Relaxed structures from a DFT study of interstitial H at the single Shockley stacking fault (4,2) on (0001) in SiC (P63mc)

They can include metastable forms and reference structures, such as a clean host or a free molecule. Learned potentials proposed many of the starting structures, and made any amorphous part.

A guest at one site (C144HSi144, charge +1), relaxed in r2SCAN:
289
Lattice="9.2357 -5.3322 0 0 10.6644 0 -1.5393 -0.8887 30.214" pbc="T T T"
Si 4.621 -2.669 0.002
Si 7.699 -2.668 0.002
Si 0.003 -0.002 0.002
Si 3.081 -0.002 0.002
Si 6.16 -0.002 0.002
Si 1.542 2.664 0.002
Si 4.621 2.664 0.002
Si 7.699 2.664 0.002
Si 0.003 5.33 0.002
Si 3.081 5.33 0.002
Si 6.16 5.33 0.002
Si 1.542 7.996 0.002
C 4.619 -2.668 1.894
C 7.698 -2.668 1.894
C 0.001 -0.001 1.894
C 3.08 -0.001 1.894
C 6.158 -0.002 1.894
C 1.541 2.665 1.894
C 4.619 2.665 1.894
C 7.698 2.665 1.894
C 0.001 5.331 1.894
C 3.08 5.331 1.894
C 6.158 5.331 1.894
C 1.541 7.997 1.894
Si 6.158 -3.556 2.517
Si 1.54 -0.89 2.517
Si 4.619 -0.89 2.517
Si 7.697 -0.89 2.517
Si 0.001 1.776 2.517
Si 3.08 1.776 2.517
Si 6.158 1.776 2.517
Si 1.54 4.442 2.517
Si 4.619 4.442 2.517
Si 7.697 4.442 2.517
Si 0.001 7.108 2.517
Si 3.08 7.108 2.517
C 6.157 -3.555 4.406
C 1.539 -0.889 4.406
C 4.618 -0.889 4.406
C 7.696 -0.889 4.406
C 0 1.777 4.407
C 3.078 1.777 4.406
C 6.157 1.777 4.406
C 1.539 4.443 4.407
C 4.618 4.443 4.406
C 7.696 4.443 4.406
C 0 7.109 4.406
C 3.078 7.109 4.406
Si 7.696 -4.444 5.029
Si 3.078 -1.778 5.029
Si 6.156 -1.778 5.029
Si 1.539 0.888 5.029
Si 4.617 0.888 5.029
Si 7.696 0.888 5.029
Si -0.001 3.554 5.029
Si 3.078 3.554 5.029
Si 6.157 3.554 5.029
Si 1.539 6.221 5.029
Si 4.617 6.221 5.029
Si -0.001 8.887 5.029
C 7.694 -4.443 6.92
C 3.077 -1.777 6.92
C 6.155 -1.777 6.92
C 1.537 0.889 6.92
C 4.616 0.889 6.92
C 7.694 0.889 6.92
C -0.002 3.555 6.92
C 3.077 3.555 6.92
C 6.155 3.555 6.92
C 1.537 6.222 6.92
C 4.616 6.221 6.92
C -0.002 8.887 6.92
Si 4.616 -2.666 7.546
Si 7.694 -2.666 7.545
Si -0.002 0 7.545
Si 3.077 0 7.545
Si 6.155 0 7.546
Si 1.537 2.667 7.545
Si 4.616 2.667 7.545
Si 7.694 2.667 7.546
Si -0.002 5.333 7.545
Si 3.076 5.333 7.545
Si 6.154 5.332 7.545
Si 1.537 8 7.545
C 4.614 -2.665 9.445
C 7.692 -2.665 9.444
C -0.004 0.001 9.444
C 3.076 0.001 9.444
C 6.154 0.001 9.445
C 1.536 2.667 9.444
C 4.615 2.667 9.444
C 7.693 2.668 9.445
C -0.004 5.335 9.444
C 3.075 5.334 9.444
C 6.152 5.333 9.444
C 1.536 8.001 9.444
Si 7.69 -4.443 10.058
Si 3.075 -1.776 10.063
Si 6.153 -1.776 10.063
Si 1.536 0.889 10.057
Si 4.615 0.89 10.061
Si 7.692 0.891 10.063
Si -0.005 3.557 10.057
Si 3.076 3.557 10.057
Si 6.154 3.556 10.063
Si 1.536 6.225 10.058
Si 4.614 6.223 10.062
Si -0.004 8.889 10.062
C 7.686 -4.444 11.953
C 3.074 -1.775 11.959
C 6.151 -1.775 11.958
C 1.533 0.89 11.955
C 4.614 0.89 11.958
C 7.691 0.892 11.958
C -0.006 3.558 11.954
C 3.074 3.558 11.955
C 6.152 3.557 11.959
C 1.534 6.229 11.953
C 4.612 6.223 11.957
C -0.005 8.89 11.957
Si 6.149 -3.552 12.578
Si 1.534 -0.89 12.577
Si 4.612 -0.887 12.58
Si 7.688 -0.885 12.577
Si -0.014 1.774 12.554
Si 3.077 1.778 12.561
Si 6.153 1.781 12.58
Si 4.615 4.447 12.577
Si 7.692 4.444 12.58
Si 1.534 4.456 12.554
Si -0.007 7.114 12.578
Si 3.075 7.113 12.58
C 6.149 -3.553 14.473
C 1.534 -0.89 14.474
C 4.611 -0.884 14.476
C 7.689 -0.885 14.472
C -0.026 1.772 14.461
C 3.062 1.786 14.471
C 6.149 1.78 14.476
C 4.615 4.448 14.474
C 7.693 4.447 14.476
C 1.53 4.467 14.461
C -0.006 7.115 14.473
C 3.074 7.11 14.476
Si 1.485 2.697 14.934
Si 4.613 -2.664 15.1
Si 7.676 -2.66 15.093
Si -0.002 -0.01 15.102
Si 3.069 -0.01 15.098
Si 6.149 0.004 15.101
Si 4.621 2.679 15.098
Si 7.692 2.668 15.1
Si -0.016 5.345 15.093
Si 3.085 5.338 15.102
Si 6.156 5.336 15.102
Si 1.535 7.997 15.102
H 2.367 2.189 16.37
C 4.626 -2.667 16.99
C 7.71 -2.674 16.982
C -0.002 -0.009 16.995
C 3.075 -0.001 16.997
C 6.158 -0.001 16.991
C 1.593 2.635 17.029
C 4.616 2.669 16.997
C 7.7 2.658 16.99
C 0.013 5.324 16.982
C 3.084 5.337 16.995
C 6.161 5.33 16.991
C 1.543 7.996 16.991
Si 7.697 -4.452 17.631
Si 3.086 -1.787 17.63
Si 6.162 -1.777 17.628
Si 4.623 0.885 17.638
Si 7.698 0.883 17.628
Si -0.018 3.565 17.61
Si 6.168 3.552 17.63
Si 1.546 6.224 17.631
Si 4.629 6.226 17.631
Si 0 8.873 17.631
Si 1.524 0.813 17.691
Si 3.136 3.605 17.691
C 7.704 -4.451 19.519
C 3.088 -1.783 19.52
C 6.169 -1.783 19.516
C 1.544 0.873 19.547
C 4.624 0.884 19.525
C 7.706 0.88 19.516
C 0.023 3.541 19.493
C 6.166 3.548 19.52
C 3.094 3.557 19.547
C 1.549 6.217 19.519
C 4.626 6.217 19.52
C 0.007 8.88 19.52
Si 7.706 -2.675 20.144
Si 0.012 5.327 20.144
Si 4.628 -2.67 20.152
Si -0.002 -0.013 20.165
Si 3.093 -0.013 20.164
Si 6.167 -0.007 20.152
Si 1.551 2.659 20.159
Si 4.635 2.659 20.164
Si 7.705 2.658 20.152
Si 3.088 5.34 20.165
Si 6.164 5.326 20.152
Si 1.547 7.995 20.152
C 4.627 -2.67 22.032
C 7.708 -2.67 22.025
C 0.004 -0.007 22.039
C 3.087 -0.007 22.039
C 6.165 -0.006 22.032
C 1.547 2.661 22.033
C 4.627 2.661 22.039
C 7.704 2.659 22.032
C 0.008 5.323 22.025
C 3.086 5.331 22.039
C 6.165 5.327 22.032
C 1.547 7.993 22.032
Si 6.166 -3.559 22.668
Si 1.546 -0.895 22.674
Si 4.628 -0.894 22.673
Si 7.704 -0.894 22.668
Si 0.006 1.772 22.672
Si 3.087 1.772 22.673
Si 6.166 1.771 22.673
Si 1.547 4.44 22.672
Si 4.626 4.44 22.674
Si 7.701 4.436 22.673
Si 0.008 7.103 22.668
Si 3.087 7.108 22.673
C 6.165 -3.559 24.556
C 1.545 -0.893 24.559
C 4.625 -0.893 24.559
C 7.703 -0.893 24.556
C 0.006 1.773 24.558
C 3.084 1.773 24.559
C 6.164 1.772 24.559
C 1.545 4.439 24.558
C 4.624 4.44 24.559
C 7.702 4.438 24.559
C 0.006 7.104 24.556
C 3.085 7.107 24.559
Si 4.625 -2.67 25.188
Si 7.703 -2.67 25.187
Si 0.005 -0.005 25.188
Si 3.085 -0.005 25.188
Si 6.164 -0.005 25.188
Si 1.545 2.662 25.188
Si 4.624 2.662 25.188
Si 7.703 2.661 25.188
Si 0.006 5.328 25.187
Si 3.085 5.329 25.188
Si 6.163 5.328 25.188
Si 1.545 7.994 25.188
C 4.623 -2.67 27.071
C 7.701 -2.669 27.07
C 0.004 -0.003 27.071
C 3.083 -0.004 27.071
C 6.162 -0.004 27.071
C 1.544 2.663 27.071
C 4.623 2.663 27.071
C 7.701 2.662 27.071
C 0.005 5.329 27.07
C 3.083 5.329 27.071
C 6.162 5.329 27.071
C 1.544 7.995 27.071
Si 7.701 -4.447 27.699
Si 3.083 -1.781 27.699
Si 6.162 -1.781 27.7
Si 1.544 0.885 27.699
Si 4.622 0.885 27.699
Si 7.701 0.885 27.7
Si 0.004 3.552 27.699
Si 3.083 3.552 27.699
Si 6.162 3.552 27.699
Si 1.543 6.217 27.699
Si 4.622 6.218 27.699
Si 0.004 8.884 27.699
C 7.699 -4.446 29.584
C 3.082 -1.78 29.584
C 6.16 -1.78 29.584
C 1.542 0.886 29.584
C 4.621 0.886 29.584
C 7.7 0.886 29.584
C 0.003 3.552 29.584
C 3.082 3.552 29.584
C 6.16 3.552 29.584
C 1.542 6.218 29.584
C 4.621 6.218 29.584
C 0.003 8.885 29.584

A guest at one site (C144HSi144, charge +1), relaxed in r2SCAN:
289
Lattice="9.2357 -5.3322 0 0 10.6644 0 -1.5393 -0.8887 30.214" pbc="T T T"
Si 4.619 -2.665 0.002
Si 7.697 -2.665 0.002
Si 0.001 0.001 0.002
Si 3.079 0.001 0.002
Si 6.158 0.001 0.002
Si 1.54 2.667 0.002
Si 4.619 2.667 0.002
Si 7.697 2.667 0.002
Si 0.001 5.333 0.002
Si 3.079 5.333 0.002
Si 6.158 5.333 0.002
Si 1.54 7.999 0.002
C 4.619 -2.667 1.894
C 7.697 -2.667 1.894
C 0.001 -0.001 1.894
C 3.079 -0.001 1.894
C 6.158 -0.001 1.894
C 1.54 2.665 1.894
C 4.619 2.665 1.894
C 7.697 2.665 1.894
C 0.001 5.331 1.894
C 3.079 5.331 1.894
C 6.158 5.331 1.894
C 1.54 7.997 1.894
Si 6.158 -3.556 2.517
Si 1.54 -0.89 2.517
Si 4.619 -0.89 2.517
Si 7.697 -0.89 2.517
Si 0.001 1.776 2.517
Si 3.079 1.776 2.517
Si 6.158 1.776 2.517
Si 1.54 4.442 2.517
Si 4.619 4.442 2.517
Si 7.697 4.442 2.517
Si 0.001 7.108 2.517
Si 3.079 7.108 2.517
C 6.158 -3.558 4.406
C 1.54 -0.892 4.406
C 4.619 -0.892 4.407
C 7.697 -0.892 4.406
C 0.001 1.774 4.406
C 3.079 1.775 4.406
C 6.158 1.774 4.406
C 1.54 4.441 4.406
C 4.619 4.441 4.406
C 7.697 4.441 4.406
C 0.001 7.107 4.406
C 3.079 7.107 4.406
Si 7.697 -4.447 5.029
Si 3.079 -1.781 5.029
Si 6.158 -1.781 5.029
Si 1.54 0.886 5.029
Si 4.619 0.886 5.029
Si 7.697 0.885 5.029
Si 0.001 3.552 5.029
Si 3.079 3.552 5.029
Si 6.158 3.552 5.029
Si 1.54 6.218 5.029
Si 4.619 6.218 5.029
Si 0.001 8.884 5.029
C 7.697 -4.448 6.92
C 3.079 -1.782 6.92
C 6.158 -1.782 6.92
C 1.54 0.884 6.92
C 4.619 0.884 6.92
C 7.697 0.884 6.92
C 0.001 3.55 6.92
C 3.079 3.55 6.92
C 6.158 3.55 6.92
C 1.54 6.216 6.92
C 4.619 6.216 6.92
C 0.001 8.882 6.92
Si 4.619 -2.672 7.545
Si 7.698 -2.672 7.545
Si 0.001 -0.005 7.545
Si 3.079 -0.005 7.545
Si 6.158 -0.005 7.545
Si 1.54 2.661 7.545
Si 4.619 2.662 7.545
Si 7.697 2.661 7.545
Si 0.001 5.327 7.546
Si 3.079 5.327 7.546
Si 6.158 5.327 7.546
Si 1.54 7.993 7.545
C 4.619 -2.674 9.444
C 7.699 -2.674 9.444
C 0 -0.007 9.444
C 3.079 -0.007 9.444
C 6.159 -0.007 9.444
C 1.54 2.66 9.444
C 4.619 2.66 9.444
C 7.696 2.659 9.444
C 0.001 5.325 9.445
C 3.079 5.326 9.445
C 6.158 5.325 9.445
C 1.539 7.991 9.444
Si 7.697 -4.451 10.062
Si 3.079 -1.786 10.057
Si 6.16 -1.786 10.058
Si 1.539 0.882 10.057
Si 4.62 0.882 10.057
Si 7.697 0.881 10.062
Si 0.001 3.548 10.063
Si 3.079 3.549 10.061
Si 6.158 3.548 10.063
Si 1.54 6.213 10.063
Si 4.619 6.213 10.063
Si -0.001 8.879 10.058
C 7.698 -4.452 11.957
C 3.079 -1.787 11.954
C 6.163 -1.789 11.953
C 1.539 0.88 11.955
C 4.62 0.88 11.955
C 7.697 0.88 11.957
C 0.001 3.547 11.959
C 3.079 3.548 11.958
C 6.158 3.547 11.959
C 1.54 6.212 11.958
C 4.619 6.212 11.958
C -0.004 8.876 11.953
Si 6.159 -3.566 12.578
Si 1.531 -0.902 12.554
Si 4.628 -0.902 12.554
Si 7.699 -0.896 12.58
Si -0.002 1.77 12.577
Si 3.079 1.773 12.561
Si 6.161 1.77 12.577
Si 1.539 4.435 12.58
Si 4.62 4.435 12.58
Si 7.696 4.436 12.58
Si 0 7.099 12.578
Si 3.079 7.098 12.577
C 6.16 -3.565 14.473
C 1.523 -0.911 14.461
C 4.636 -0.911 14.461
C 7.696 -0.896 14.476
C -0.002 1.77 14.474
C 3.079 1.756 14.471
C 6.161 1.77 14.474
C 1.541 4.432 14.476
C 4.618 4.432 14.476
C 7.699 4.436 14.476
C -0.001 7.099 14.473
C 3.079 7.098 14.472
Si 3.079 -0.065 14.934
Si 4.623 -2.689 15.093
Si 7.694 -2.672 15.102
Si -0.008 0 15.102
Si 6.167 0 15.102
Si 1.527 2.66 15.098
Si 4.632 2.66 15.098
Si 7.7 2.661 15.102
Si 0.001 5.324 15.1
Si 3.079 5.321 15.101
Si 6.158 5.324 15.1
Si 1.536 7.975 15.093
H 3.08 0.953 16.37
C 4.618 -2.654 16.982
C 7.697 -2.665 16.991
C -0.007 -0.001 16.995
C 6.166 -0.001 16.995
C 3.079 0.059 17.029
C 1.538 2.66 16.997
C 4.621 2.66 16.997
C 7.697 2.668 16.991
C 0.005 5.337 16.99
C 3.079 5.331 16.991
C 6.154 5.337 16.99
C 1.541 8.011 16.982
Si 7.686 -4.439 17.631
Si 3.08 -1.801 17.61
Si 6.165 -1.776 17.631
Si 7.708 0.893 17.631
Si -0.003 3.563 17.63
Si 3.079 3.559 17.638
Si 6.162 3.563 17.63
Si 1.544 6.222 17.628
Si 4.615 6.222 17.628
Si -0.006 8.889 17.631
Si 1.467 0.911 17.691
Si 4.692 0.911 17.691
C 7.696 -4.437 19.52
C 3.079 -1.754 19.493
C 6.16 -1.77 19.519
C 1.53 0.898 19.547
C 4.629 0.898 19.547
C 7.699 0.895 19.52
C 0.001 3.563 19.52
C 3.079 3.56 19.525
C 6.158 3.563 19.52
C 1.542 6.231 19.516
C 4.617 6.231 19.516
C -0.001 8.894 19.519
Si 4.621 -2.656 20.144
Si 1.538 8.008 20.144
Si 7.699 -2.66 20.152
Si -0.011 0.002 20.165
Si 3.079 0.011 20.159
Si 6.17 0.002 20.165
Si 1.537 2.682 20.164
Si 4.622 2.682 20.164
Si 7.696 2.672 20.152
Si 0.003 5.341 20.152
Si 3.079 5.341 20.152
Si 6.156 5.341 20.152
C 4.616 -2.657 22.025
C 7.698 -2.66 22.032
C -0.003 0.005 22.039
C 3.079 0.006 22.034
C 6.161 0.005 22.039
C 1.539 2.674 22.039
C 4.619 2.674 22.039
C 7.697 2.673 22.032
C 0.002 5.339 22.032
C 3.079 5.339 22.032
C 6.156 5.339 22.032
C 1.543 8.007 22.025
Si 6.157 -3.548 22.668
Si 1.539 -0.883 22.672
Si 4.62 -0.883 22.672
Si 7.701 -0.883 22.673
Si -0.001 1.784 22.674
Si 3.079 1.785 22.673
Si 6.16 1.784 22.674
Si 7.694 4.449 22.673
Si 1.541 4.452 22.673
Si 4.618 4.452 22.673
Si 0.002 7.117 22.668
Si 3.079 7.117 22.668
C 6.157 -3.549 24.556
C 1.54 -0.884 24.558
C 4.619 -0.884 24.558
C 7.699 -0.884 24.559
C 0 1.782 24.559
C 3.079 1.782 24.559
C 6.158 1.782 24.559
C 1.541 4.449 24.559
C 4.618 4.449 24.559
C 7.696 4.448 24.559
C 0.002 7.115 24.556
C 3.079 7.115 24.556
Si 4.618 -2.662 25.187
Si 7.697 -2.662 25.188
Si 0 0.004 25.188
Si 3.079 0.004 25.188
Si 6.159 0.004 25.188
Si 1.54 2.671 25.188
Si 4.619 2.671 25.188
Si 7.698 2.67 25.188
Si 0.002 5.337 25.188
Si 3.079 5.338 25.188
Si 6.157 5.337 25.188
Si 1.541 8.003 25.187
C 4.619 -2.663 27.07
C 7.697 -2.663 27.071
C 0.001 0.003 27.071
C 3.079 0.003 27.071
C 6.158 0.003 27.071
C 1.54 2.669 27.071
C 4.619 2.669 27.071
C 7.698 2.669 27.071
C 0.001 5.336 27.071
C 3.079 5.336 27.071
C 6.158 5.336 27.071
C 1.54 8.001 27.07
Si 7.697 -4.441 27.699
Si 3.079 -1.775 27.699
Si 6.158 -1.775 27.699
Si 1.54 0.891 27.699
Si 4.619 0.891 27.699
Si 7.697 0.891 27.699
Si 0.001 3.558 27.699
Si 3.079 3.558 27.699
Si 6.158 3.558 27.699
Si 1.54 6.224 27.7
Si 4.619 6.224 27.7
Si 0.001 8.889 27.699
C 7.697 -4.443 29.584
C 3.079 -1.776 29.584
C 6.158 -1.776 29.584
C 1.54 0.89 29.584
C 4.619 0.89 29.584
C 7.697 0.89 29.584
C 0.001 3.556 29.584
C 3.079 3.556 29.584
C 6.158 3.556 29.584
C 1.54 6.222 29.584
C 4.619 6.222 29.584
C 0.001 8.888 29.584

A guest at one site (C144HSi144, charge +1), relaxed in r2SCAN:
289
Lattice="9.2357 -5.3322 0 0 10.6644 0 -1.5393 -0.8887 30.214" pbc="T T T"
Si 4.618 -2.667 0.002
Si 7.697 -2.667 0.002
Si 0 -0.001 0.002
Si 3.079 -0.001 0.002
Si 6.157 -0.001 0.002
Si 1.54 2.665 0.002
Si 4.618 2.665 0.002
Si 7.697 2.665 0.002
Si 0 5.331 0.002
Si 3.079 5.331 0.002
Si 6.157 5.331 0.002
Si 1.54 7.997 0.002
C 4.618 -2.666 1.894
C 7.697 -2.666 1.894
C 0 0 1.894
C 3.079 0 1.894
C 6.157 0 1.894
C 1.54 2.666 1.894
C 4.618 2.666 1.894
C 7.697 2.666 1.894
C 0 5.332 1.894
C 3.079 5.332 1.894
C 6.158 5.332 1.894
C 1.54 7.998 1.894
Si 6.158 -3.555 2.518
Si 1.54 -0.889 2.518
Si 4.618 -0.889 2.518
Si 7.697 -0.889 2.518
Si 0 1.777 2.518
Si 3.079 1.777 2.518
Si 6.158 1.777 2.518
Si 1.54 4.443 2.518
Si 4.618 4.443 2.518
Si 7.697 4.443 2.518
Si 0 7.11 2.518
Si 3.079 7.11 2.518
C 6.158 -3.554 4.407
C 1.54 -0.888 4.407
C 4.618 -0.888 4.407
C 7.697 -0.888 4.407
C 0 1.778 4.407
C 3.079 1.778 4.407
C 6.157 1.778 4.407
C 1.54 4.444 4.407
C 4.618 4.444 4.407
C 7.697 4.444 4.407
C 0 7.11 4.407
C 3.079 7.11 4.407
Si 7.697 -4.443 5.031
Si 3.079 -1.776 5.031
Si 6.157 -1.777 5.031
Si 1.54 0.889 5.031
Si 4.618 0.89 5.031
Si 7.697 0.89 5.031
Si 0 3.556 5.031
Si 3.079 3.556 5.031
Si 6.158 3.556 5.031
Si 1.54 6.222 5.031
Si 4.618 6.222 5.031
Si 0 8.888 5.031
C 7.697 -4.442 6.922
C 3.079 -1.776 6.922
C 6.157 -1.776 6.922
C 1.54 0.89 6.922
C 4.618 0.891 6.922
C 7.697 0.891 6.922
C 0 3.556 6.922
C 3.079 3.556 6.922
C 6.158 3.557 6.922
C 1.54 6.223 6.922
C 4.618 6.223 6.922
C 0 8.889 6.922
Si 4.618 -2.664 7.549
Si 7.697 -2.665 7.548
Si 0 0.002 7.548
Si 3.079 0.002 7.548
Si 6.158 0.002 7.548
Si 1.54 2.668 7.548
Si 4.619 2.668 7.549
Si 7.697 2.668 7.549
Si 0 5.334 7.548
Si 3.079 5.334 7.548
Si 6.158 5.334 7.548
Si 1.54 8 7.549
C 4.617 -2.663 9.447
C 7.697 -2.664 9.446
C 0 0.002 9.447
C 3.079 0.003 9.447
C 6.158 0.003 9.446
C 1.54 2.668 9.446
C 4.62 2.669 9.447
C 7.697 2.669 9.448
C 0 5.335 9.446
C 3.079 5.335 9.446
C 6.157 5.335 9.447
C 1.539 8.001 9.448
Si 7.697 -4.441 10.064
Si 3.078 -1.774 10.066
Si 6.158 -1.775 10.063
Si 1.54 0.891 10.064
Si 4.619 0.892 10.064
Si 7.697 0.891 10.064
Si 0 3.558 10.062
Si 3.079 3.557 10.063
Si 6.159 3.558 10.066
Si 1.539 6.224 10.064
Si 4.617 6.224 10.064
Si 0 8.89 10.066
C 7.697 -4.44 11.961
C 3.077 -1.772 11.964
C 6.158 -1.775 11.956
C 1.539 0.892 11.961
C 4.62 0.892 11.958
C 7.697 0.892 11.959
C 0 3.56 11.957
C 3.079 3.557 11.956
C 6.16 3.56 11.964
C 1.539 6.224 11.959
C 4.616 6.224 11.958
C 0 8.89 11.964
Si 6.155 -3.551 12.575
Si 1.537 -0.884 12.582
Si 4.62 -0.886 12.576
Si 7.696 -0.885 12.576
Si 0 1.785 12.571
Si 3.081 1.781 12.575
Si 6.159 1.781 12.58
Si 1.54 4.447 12.576
Si 4.616 4.446 12.576
Si 7.699 4.448 12.582
Si 0 7.111 12.581
Si 3.077 7.113 12.58
C 6.154 -3.553 14.472
C 1.533 -0.878 14.493
C 4.623 -0.888 14.47
C 7.696 -0.885 14.471
C 0 1.796 14.474
C 3.082 1.779 14.472
C 6.161 1.783 14.475
C 1.54 4.447 14.471
C 4.614 4.444 14.47
C 7.703 4.454 14.493
C 0 7.111 14.477
C 3.076 7.115 14.475
Si 4.615 -2.664 15.095
Si 7.688 -2.657 15.086
Si 0 0.037 15.069
Si 3.091 0.002 15.083
Si 6.16 0.004 15.093
Si 1.549 2.675 15.086
Si 4.621 2.668 15.095
Si 7.701 2.665 15.1
Si 0 5.331 15.096
Si 3.076 5.336 15.093
Si 6.145 5.334 15.083
Si 1.536 7.997 15.1
C 4.616 -2.672 16.988
C 7.687 -2.67 16.981
C 0 -0.03 17.004
C 3.123 -0.02 16.975
C 6.167 -0.003 16.985
C 1.55 2.663 16.981
C 4.62 2.66 16.988
C 7.697 2.658 16.992
C 0 5.319 16.989
C 3.069 5.329 16.985
C 6.114 5.312 16.975
C 1.54 7.991 16.992
Si 7.535 -4.404 17.623
Si 3.083 -1.794 17.63
Si 6.146 -1.77 17.626
Si 1.702 0.929 17.623
Si 4.648 0.888 17.627
Si 7.701 0.877 17.627
Si 0 3.545 17.629
Si 6.154 3.538 17.63
Si 3.091 3.562 17.626
Si 1.535 6.209 17.627
Si 4.588 6.22 17.627
Si 0 8.833 17.647
H 0.002 0.578 17.931
C 7.687 -4.448 19.504
C 3.079 -1.783 19.518
C 6.156 -1.78 19.515
C 1.55 0.884 19.504
C 4.622 0.884 19.516
C 7.698 0.883 19.517
C 0 3.546 19.516
C 6.157 3.549 19.518
C 3.08 3.552 19.515
C 1.538 6.215 19.517
C 4.615 6.216 19.516
C 0 8.881 19.525
Si 7.694 -2.664 20.15
Si 1.543 2.668 20.15
Si 0 5.327 20.149
Si 4.619 -2.671 20.15
Si 0 -0.011 20.161
Si 3.09 -0.011 20.154
Si 6.16 -0.004 20.151
Si 4.618 2.661 20.15
Si 7.693 2.657 20.153
Si 3.076 5.328 20.151
Si 6.146 5.321 20.154
Si 1.544 7.989 20.153
C 4.618 -2.67 22.03
C 7.696 -2.671 22.028
C 0 -0.001 22.029
C 3.079 -0.004 22.03
C 6.158 -0.004 22.03
C 1.54 2.661 22.028
C 4.618 2.662 22.03
C 7.697 2.662 22.031
C 0 5.327 22.029
C 3.079 5.328 22.03
C 6.157 5.328 22.03
C 1.54 7.994 22.031
Si 6.157 -3.558 22.669
Si 1.542 -0.894 22.669
Si 4.62 -0.893 22.669
Si 7.697 -0.892 22.668
Si 0 1.777 22.669
Si 3.08 1.774 22.669
Si 6.157 1.773 22.67
Si 1.54 4.44 22.668
Si 4.617 4.439 22.669
Si 7.695 4.438 22.669
Si 0 7.104 22.669
Si 3.08 7.105 22.67
C 6.158 -3.558 24.555
C 1.539 -0.891 24.555
C 4.618 -0.892 24.556
C 7.697 -0.892 24.555
C 0 1.775 24.555
C 3.079 1.774 24.555
C 6.157 1.774 24.556
C 1.54 4.44 24.555
C 4.618 4.44 24.556
C 7.697 4.441 24.555
C 0 7.106 24.556
C 3.079 7.106 24.556
Si 4.618 -2.669 25.186
Si 7.696 -2.669 25.186
Si 0 -0.002 25.186
Si 3.079 -0.003 25.186
Si 6.157 -0.003 25.186
Si 1.54 2.663 25.186
Si 4.618 2.663 25.186
Si 7.697 2.663 25.186
Si 0 5.329 25.186
Si 3.079 5.329 25.186
Si 6.157 5.329 25.186
Si 1.539 7.995 25.186
C 4.618 -2.668 27.069
C 7.697 -2.668 27.069
C 0 -0.002 27.068
C 3.079 -0.002 27.069
C 6.158 -0.002 27.069
C 1.54 2.664 27.069
C 4.618 2.664 27.069
C 7.697 2.664 27.069
C 0 5.33 27.069
C 3.079 5.33 27.069
C 6.158 5.33 27.069
C 1.54 7.996 27.069
Si 7.697 -4.445 27.699
Si 3.079 -1.779 27.699
Si 6.158 -1.779 27.699
Si 1.54 0.887 27.699
Si 4.618 0.887 27.699
Si 7.697 0.887 27.699
Si 0 3.553 27.699
Si 3.079 3.553 27.699
Si 6.157 3.553 27.699
Si 1.54 6.219 27.699
Si 4.618 6.219 27.699
Si 0 8.885 27.699
C 7.697 -4.445 29.583
C 3.079 -1.779 29.583
C 6.158 -1.779 29.583
C 1.54 0.887 29.583
C 4.618 0.887 29.583
C 7.697 0.888 29.583
C 0 3.554 29.583
C 3.079 3.554 29.583
C 6.157 3.554 29.583
C 1.54 6.22 29.583
C 4.618 6.22 29.583
C 0 8.886 29.583
